Relaxed surfaces of LaZnSb2 (P21/c)

Miller indices refer to the conventional cell with roughly a = 7.9 Å, b = 8.6 Å, c = 6.2 Å, beta = 90.5°. A slab's termination, or an adsorbate's site, needn't be the most stable one. Unless it was free, the lattice is the bulk crystal's, which may come from another functional.

A (110) slab (8 La, 16 Sb and 8 Zn atoms), relaxed in r2SCAN+rVV10:
32
Lattice="6.2859 0 0 -0.0382 11.7432 0 0 0 27.7849" pbc="T T F"
Sb 4.725 1.786 8.026
La 4.614 10.31 9.132
La 4.663 4.59 9.65
Sb 1.472 11.107 9.714
Sb 2.895 7.443 9.87
Sb 0.024 7.488 9.876
Zn 3.09 1.483 10.019
Zn 6.06 1.36 10.225
Zn 2.525 9.403 11.617
Sb 3.032 3.247 11.999
Sb 0.018 3.273 12.011
Zn 5.891 8.919 12.109
Sb 4.608 11.279 12.151
La 1.536 6.168 12.638
La 1.513 0.452 12.962
Sb 4.648 6.921 13.656
Sb 1.523 9.136 14.129
La 4.697 3.862 14.822
La 4.635 9.889 15.147
Sb 1.563 4.778 15.634
Zn 0.281 7.138 15.676
Sb 6.192 1.041 15.774
Sb 3.177 1.067 15.786
Zn 3.647 6.654 16.167
Zn 0.15 2.953 17.56
Zn 3.12 2.831 17.766
Sb 3.276 8.614 17.915
Sb 6.147 8.569 17.909
Sb 4.699 4.95 18.071
La 1.509 11.468 18.135
La 1.557 5.748 18.653
Sb 1.485 2.528 19.759

A (100) slab (8 La, 16 Sb and 8 Zn atoms), relaxed in r2SCAN+rVV10 with the first 12 atoms held:
32
Lattice="6.2859 0 0 0 8.6631 0 0 0 30.0723" pbc="T T F"
Sb 1.536 0.696 12.012
Sb 4.679 3.636 12.012
La 4.641 0.576 13.262
La 1.498 3.756 13.262
Sb 3.127 6.496 14.324
Sb 6.27 6.498 14.324
Sb 3.083 2.167 15.748
Sb 6.226 2.165 15.748
La 4.712 4.907 16.811
La 1.569 8.087 16.811
Sb 1.53 5.027 18.06
Sb 4.673 7.967 18.06
Sb 3.143 2.128 7.793
Sb 0 2.204 7.793
La 4.698 4.729 9.031
La 1.556 8.266 9.031
Sb 1.551 5.09 10.022
Sb 4.694 7.904 10.022
Zn 5.84 1.815 10.378
Zn 2.697 2.517 10.378
Zn 5.894 6.171 11.725
Zn 2.752 6.824 11.725
Zn 3.458 1.839 18.347
Zn 0.315 2.492 18.347
Zn 3.513 6.146 19.695
Zn 0.37 6.848 19.695
Sb 1.516 0.759 20.05
Sb 4.659 3.573 20.05
La 4.654 0.397 21.042
La 1.511 3.934 21.042
Sb 3.067 6.535 22.279
Sb 6.21 6.459 22.279

A (001) slab (8 La, 16 Sb and 8 Zn atoms), relaxed in r2SCAN+rVV10:
32
Lattice="7.9281 0 0 0 8.6631 0 0 0 28.1745" pbc="T T F"
Sb 7.433 2.035 8.062
Zn 5.023 2.686 8.752
Sb 4.719 5.277 8.943
Sb 3.131 0.838 9.26
La 6.105 8.106 9.437
La 1.906 3.749 9.589
Zn 3.238 6.851 10.479
Sb 7.212 2.164 10.924
Sb 0.662 6.517 11.011
Zn 4.557 1.834 11.367
La 5.995 4.889 12.328
Sb 4.823 7.954 12.497
La 1.722 0.602 12.578
Sb 2.927 3.667 12.602
Zn 3.248 6.266 13.856
Sb 0.623 6.466 13.901
Sb 7.215 2.197 14.274
Zn 4.589 2.397 14.318
Sb 4.91 4.996 15.572
La 6.115 8.061 15.597
Sb 3.014 0.709 15.678
La 1.843 3.774 15.846
Zn 3.281 6.829 16.807
Sb 7.175 2.146 17.164
Sb 0.625 6.499 17.25
Zn 4.599 1.812 17.696
La 5.931 4.914 18.586
La 1.732 0.557 18.738
Sb 4.707 7.825 18.914
Sb 3.119 3.386 19.231
Zn 2.814 5.977 19.422
Sb 0.405 6.628 20.113

A (010) slab (8 La, 16 Sb and 8 Zn atoms), relaxed in r2SCAN+rVV10:
32
Lattice="6.2859 0 0 -0.0382 7.928 0 0 0 31.8148" pbc="T T F"
Sb 4.686 5.052 7.934
La 1.534 6.143 8.181
Sb 0.132 0.848 9.28
Sb 3.036 0.84 9.258
Zn 3.379 3.432 9.607
Zn 6.073 3.453 9.579
Sb 1.579 4.958 11
La 4.696 6.396 11.032
La 1.603 1.789 12.105
Sb 4.722 3.055 12.174
Zn 0.261 4.63 13.465
Sb 0.093 7.239 13.81
Sb 3.036 7.237 13.788
Zn 3.494 4.633 14.027
Sb 1.575 3.047 15.185
La 4.739 1.797 15.264
Sb 4.673 4.881 16.63
La 1.508 6.131 16.551
Zn 2.753 3.295 17.788
Sb 3.212 0.691 18.027
Sb 6.155 0.689 18.005
Zn 5.987 3.298 18.35
Sb 1.525 4.873 19.641
La 4.644 6.139 19.71
La 1.552 1.532 20.783
Sb 4.669 2.97 20.814
Zn 0.175 4.475 22.235
Zn 2.868 4.496 22.207
Sb 6.116 7.08 22.534
Sb 3.212 7.088 22.557
La 4.714 1.785 23.634
Sb 1.562 2.876 23.881
